Relaxed structures: Mo(110) on ZrC(001) (rock salt structure)

The metal film is strained to fit the substrate, and the learned potential PET-MAD placed it. DFT then relaxed the substrate's upper half and the film's two nearest planes, with the rest of the film rigid.

The substrate's slab alone (16 C and 16 Zr atoms), relaxed in r2SCAN+rVV10:
32
Lattice="3.3255 3.3255 0 -6.651 6.651 0 0 0 26.9336" pbc="T T F"
C 0 -0.001 5.5
C 0 3.325 5.5
C -3.325 6.65 5.5
C 0 6.65 5.5
Zr -1.663 1.663 5.564
Zr 1.663 1.663 5.564
Zr -4.988 4.988 5.564
Zr -1.663 4.988 5.564
Zr 0 0 7.835
C -1.663 1.663 7.835
C 1.663 1.663 7.835
Zr -3.325 3.325 7.835
Zr 0 3.325 7.835
C -4.988 4.988 7.835
C -1.663 4.988 7.835
Zr -3.325 6.651 7.835
C 0 0 10.195
Zr -1.663 1.663 10.168
Zr 1.663 1.663 10.168
C -3.325 3.325 10.195
C 0 3.326 10.195
Zr -4.988 4.988 10.168
Zr -1.663 4.988 10.168
C -3.325 6.651 10.195
Zr 0 0 12.45
Zr -3.326 3.326 12.45
Zr 0 3.326 12.45
Zr -3.326 6.651 12.45
C -1.663 1.663 12.504
C 1.663 1.663 12.504
C -4.988 4.989 12.504
C -1.663 4.989 12.504

The strained film alone (24 Mo atoms), relaxed in r2SCAN+rVV10:
24
Lattice="3.3255 3.3255 0 -6.651 6.651 0 0 0 26.9336" pbc="T T F"
Mo 1.03 1.067 14.857
Mo -1.187 3.284 14.857
Mo 1.584 3.838 14.857
Mo -3.404 5.501 14.857
Mo -0.633 6.055 14.857
Mo -2.85 8.272 14.857
Mo -0.077 2.176 16.902
Mo 2.694 2.73 16.902
Mo -2.294 4.393 16.902
Mo 0.477 4.947 16.902
Mo -4.511 6.61 16.902
Mo -1.74 7.164 16.902
Mo 1.032 1.069 19.095
Mo -1.185 3.286 19.095
Mo 1.586 3.84 19.095
Mo -3.402 5.503 19.095
Mo -0.631 6.057 19.095
Mo -2.848 8.274 19.095
Mo -0.076 2.177 21.318
Mo 2.695 2.731 21.318
Mo -2.293 4.394 21.318
Mo 0.478 4.948 21.318
Mo -4.51 6.611 21.318
Mo -1.739 7.165 21.318
